Relaxed crystal structures

PaFeRu2 (I4/mmm), relaxed in r2SCAN:
{"group": "I4/mmm", "cell": {"a": 4.211, "c": 7.248}, "sites": [["Pa", "2a", 0, 0, 0], ["Fe", "2b", 0, 0, 0.5], ["Ru", "4d", 0, 0.5, 0.25]]}

Fe7Ir6Sb7 (R3), relaxed in r2SCAN:
{"group": "R3", "cell": {"a": 11.194, "c": 10.41}, "sites": [["Ir", "9b", 0.1371, 0.4214, 0.0001], ["Ir", "9b", 0.8555, 0.5728, 0], ["Fe", "3a", 0, 0, 0.2385], ["Fe", "9b", 0.1432, 0.4284, 0.2489], ["Fe", "9b", 0.8473, 0.5594, 0.2517], ["Sb", "3a", 0, 0, 0.7634], ["Sb", "9b", 0.1613, 0.4501, 0.7464], ["Sb", "9b", 0.8563, 0.5702, 0.7485]]}

Fe5ZnB2 (I4/mcm), relaxed in r2SCAN:
{"group": "I4/mcm", "cell": {"a": 5.603, "c": 10.344}, "sites": [["Fe", "4c", 0, 0, 0], ["Fe", "16l", 0.1655, 0.6655, 0.1352], ["Zn", "4a", 0, 0, 0.25], ["B", "8h", 0.3799, 0.8799, 0]]}

NaFePt2 (Pnma), relaxed in r2SCAN:
{"group": "Pnma", "cell": {"a": 7.327, "b": 6.999, "c": 5.285}, "sites": [["Na", "4c", 0.0284, 0.25, 0.1226], ["Pt", "8d", 0.182, 0.0543, 0.5935], ["Fe", "4c", 0.3941, 0.25, 0.8713]]}

FeRu2Bi (Fm-3m), relaxed in r2SCAN:
{"group": "Fm-3m", "cell": {"a": 6.322}, "sites": [["Fe", "4a", 0, 0, 0], ["Bi", "4b", 0.5, 0.5, 0.5], ["Ru", "8c", 0.25, 0.25, 0.25]]}

Os2FeSb (Fm-3m), relaxed in r2SCAN:
{"group": "Fm-3m", "cell": {"a": 6.226}, "sites": [["Fe", "4a", 0, 0, 0], ["Sb", "4b", 0.5, 0.5, 0.5], ["Os", "8c", 0.25, 0.25, 0.25]]}
